Relaxed structures: I-42d SiO2(110) on R-3m Bi2Te2S(0001)

3 cells of SiO2(110) on 5 of Bi2Te2S(0001), with [001] along [10-10]; the film is strained by +2.7% and +1.1% in the plane and −1.1% along its normal. The learned potential PET-MAD placed the film on the substrate, for up to three pairs of terminations. DFT then relaxed up to 6 Å on each side of the interface, with the rest of the substrate held and the rest of the film rigid, and the same atoms of each slab alone.

The interface (30 Bi, 66 O, 15 S, 33 Si and 30 Te atoms), relaxed in r2SCAN+rVV10:
174
Lattice="0 7.3771 0 -10.648 -3.6886 0 0 0 60.48" pbc="T T F"
Te -10.642 -3.686 6.592
Te -8.512 0.003 6.592
Te -4.253 0.003 6.592
Te -6.383 3.692 6.592
Te -2.124 3.692 6.592
Bi -8.513 -2.454 8.364
Bi -10.643 1.235 8.364
Bi -6.384 1.235 8.364
Bi -2.124 1.235 8.364
Bi -4.254 4.924 8.364
S -10.643 -1.227 10.107
S -6.384 -1.227 10.107
S -8.514 2.462 10.107
S -4.254 2.462 10.107
S -2.125 6.15 10.107
Bi -8.518 0 11.831
Bi -4.259 0 11.831
Bi 0 0 11.831
Bi -6.389 3.689 11.831
Bi -2.13 3.689 11.831
Te -8.518 -2.459 13.608
Te -6.389 1.229 13.608
Te -2.13 1.23 13.608
Te -4.259 4.918 13.608
Te 0 4.918 13.608
Te -6.389 -1.23 16.787
Te -8.518 2.459 16.787
Te -4.259 2.459 16.787
Te 0 2.459 16.787
Te -2.13 6.148 16.787
Bi -8.518 0 18.564
Bi -4.259 0 18.564
Bi 0 0 18.564
Bi -6.389 3.689 18.564
Bi -2.13 3.689 18.564
S -8.518 -2.459 20.295
S -6.389 1.229 20.295
S -2.13 1.23 20.295
S -4.259 4.918 20.295
S 0 4.918 20.295
Bi -6.389 -1.23 22.025
Bi -8.518 2.459 22.025
Bi -4.259 2.459 22.025
Bi 0 2.459 22.025
Bi -2.13 6.148 22.025
Te -8.518 0 23.802
Te -4.259 0 23.802
Te 0 0 23.802
Te -6.389 3.689 23.802
Te -2.13 3.689 23.802
Te -8.518 -2.459 26.981
Te -6.389 1.229 26.981
Te -2.13 1.23 26.981
Te -4.259 4.918 26.981
Te 0 4.918 26.981
Bi -6.389 -1.23 28.758
Bi -8.518 2.459 28.758
Bi -4.259 2.459 28.758
Bi 0 2.459 28.758
Bi -2.13 6.148 28.758
S -10.613 -3.621 30.443
S -8.38 0.069 30.542
S -6.432 3.58 30.457
S -2.153 3.7 30.458
S -4.382 0.048 30.569
Bi -6.369 1.054 32.119
Bi -4.101 4.786 32.209
Bi -2.002 1.191 32.29
Bi -0.006 4.856 32.307
Bi -8.644 -2.587 32.358
Te -6.327 -1.405 33.967
Te -4.095 2.426 34.027
Te -2.162 6.123 33.991
Te -8.591 2.347 34.126
Te -0.005 2.476 34.102
O -0.541 0.358 35.572
O -8.175 0.496 35.936
Si -10.079 3.175 36.218
Si -6.915 -0.312 36.339
O -4.641 4.633 36.356
Si -3.534 3.589 36.528
O -5.501 0.403 36.669
O -1.966 3.99 36.691
O -8.802 3.884 36.884
O -10.58 1.937 37.121
O -3.675 2.193 37.328
O -7.105 -1.53 37.379
Si -1.198 4.892 37.81
Si -4.849 1.234 37.893
Si -8.278 -2.447 37.992
O -2.287 5.915 38.414
O -9.519 -1.549 38.476
O -6.036 2.125 38.519
O -4.19 0.273 39.003
O -0.642 3.984 39.022
O -7.704 4.085 39.234
Si -10.073 -0.572 39.628
Si -2.949 -0.581 39.591
Si -6.508 3.113 39.697
O -8.863 0.373 40.145
O -1.773 0.374 40.155
O -5.256 4.005 40.173
O -3.531 5.876 40.791
O -10.638 -1.464 40.852
O -7.062 2.205 40.908
Si -8.305 1.289 41.358
Si -1.206 1.288 41.358
Si -4.755 4.977 41.358
O -5.986 -1.483 41.861
O -9.536 2.206 41.861
O -2.437 2.205 41.861
O -7.764 0.358 42.562
O -0.666 0.358 42.562
O -4.215 4.046 42.562
Si -6.531 -0.556 43.065
Si -10.081 3.133 43.065
Si -2.982 3.133 43.065
O -5.301 0.359 43.572
O -8.85 4.048 43.572
O -1.752 4.048 43.572
O -7.071 -1.49 44.267
O -10.62 2.199 44.267
O -3.521 2.199 44.267
Si -8.305 -2.4 44.774
Si -4.755 1.289 44.774
Si -1.206 4.977 44.774
O -9.536 -1.483 45.277
O -5.986 2.206 45.277
O -2.437 5.894 45.277
O -4.215 0.358 45.978
O -7.764 4.046 45.978
O -0.666 4.046 45.978
Si -10.081 -0.556 46.482
Si -2.982 -0.556 46.482
Si -6.531 3.133 46.482
O -8.85 0.359 46.988
O -1.752 0.359 46.988
O -5.301 4.048 46.988
O -10.62 -1.49 47.683
O -7.071 2.199 47.683
O -3.521 5.887 47.683
Si -8.305 1.289 48.19
Si -1.206 1.288 48.19
Si -4.755 4.977 48.19
O -5.986 -1.483 48.693
O -9.536 2.206 48.693
O -2.437 2.205 48.693
O -7.768 0.356 49.399
O -0.669 0.356 49.399
O -4.219 4.044 49.399
Si -6.548 -0.575 49.905
Si -10.097 3.114 49.905
Si -2.999 3.114 49.905
O -5.335 0.323 50.472
O -8.885 4.012 50.472
O -1.786 4.012 50.472
O -7.098 -1.531 51.079
O -3.549 2.158 51.079
O 0 5.846 51.079
Si -8.284 -2.46 51.659
Si -4.734 1.228 51.659
Si -1.185 4.917 51.659
O -9.485 -1.563 52.262
O -5.936 2.126 52.262
O -2.387 5.814 52.262
O -4.072 0.301 52.806
O -7.622 3.989 52.806
O -0.523 3.989 52.806
Si -9.673 -0.196 53.09
Si -2.574 -0.196 53.09
Si -6.124 3.492 53.09
O -8.59 0.514 53.871
O -1.492 0.514 53.871
O -5.041 4.202 53.871

The strained slab of I-42d SiO2(110) alone (66 O and 33 Si atoms), relaxed in r2SCAN+rVV10:
99
Lattice="0 7.3771 0 -10.648 -3.6886 0 0 0 33.6" pbc="T T F"
O -9.736 2.11 7.234
Si -9.416 2.34 8.697
O -4.656 4.612 9.085
O -5.591 0.409 9.216
O -8.832 3.797 9.229
Si -7.141 0.102 9.298
O -8.19 1.223 9.258
Si -3.464 3.695 9.266
O -1.901 4.019 9.288
O -7.447 -1.401 9.57
O -3.606 2.129 9.637
O -10.548 2.059 9.874
Si -8.403 -2.524 10.313
Si -4.762 1.259 10.345
Si -1.125 4.919 10.415
O -9.567 -1.625 10.986
O -5.91 2.156 11.02
O -2.303 5.847 11.012
O -4.132 0.287 11.448
O -7.59 4.16 11.526
O -0.646 3.937 11.612
Si -2.935 -0.571 12.118
Si -6.49 3.164 12.132
Si -10.052 -0.62 12.153
O -8.832 0.338 12.654
O -1.768 0.404 12.652
O -5.247 4.032 12.671
O -7.121 2.263 13.32
O -3.555 5.943 13.337
O -10.595 -1.487 13.402
Si -8.305 1.305 13.86
Si -1.206 1.305 13.86
Si -4.755 4.994 13.86
O -5.986 -1.467 14.363
O -9.536 2.222 14.363
O -2.437 2.222 14.363
O -7.764 0.374 15.064
O -0.665 0.374 15.064
O -4.215 4.063 15.064
Si -6.531 -0.54 15.568
Si -10.081 3.149 15.568
Si -2.982 3.149 15.568
O -5.301 0.375 16.074
O -8.85 4.064 16.074
O -1.752 4.064 16.074
O -7.071 -1.473 16.77
O -10.62 2.215 16.77
O -3.521 2.215 16.77
Si -8.305 -2.384 17.276
Si -4.755 1.305 17.276
Si -1.206 4.994 17.276
O -9.536 -1.467 17.779
O -5.986 2.222 17.779
O -2.437 5.91 17.779
O -4.215 0.374 18.48
O -7.764 4.063 18.48
O -0.665 4.063 18.48
Si -10.081 -0.54 18.984
Si -2.982 -0.54 18.984
Si -6.531 3.149 18.984
O -8.85 0.375 19.49
O -1.752 0.375 19.49
O -5.301 4.064 19.49
O -10.62 -1.473 20.186
O -7.071 2.215 20.186
O -3.521 5.904 20.186
Si -8.305 1.305 20.693
Si -1.206 1.305 20.693
Si -4.755 4.994 20.693
O -5.986 -1.467 21.195
O -9.536 2.222 21.195
O -2.437 2.222 21.195
O -7.768 0.372 21.901
O -0.669 0.372 21.901
O -4.219 4.061 21.901
Si -6.548 -0.559 22.407
Si -10.097 3.13 22.407
Si -2.999 3.13 22.407
O -5.335 0.34 22.974
O -8.885 4.028 22.974
O -1.786 4.028 22.974
O -7.098 -1.514 23.582
O -3.549 2.174 23.582
O 0 5.863 23.582
Si -8.284 -2.444 24.161
Si -4.734 1.245 24.161
Si -1.185 4.933 24.161
O -9.485 -1.546 24.765
O -5.936 2.142 24.765
O -2.387 5.831 24.765
O -4.072 0.317 25.309
O -7.622 4.006 25.309
O -0.523 4.006 25.309
Si -9.673 -0.18 25.592
Si -2.574 -0.18 25.592
Si -6.123 3.509 25.592
O -8.59 0.53 26.373
O -1.492 0.53 26.373
O -5.041 4.219 26.373
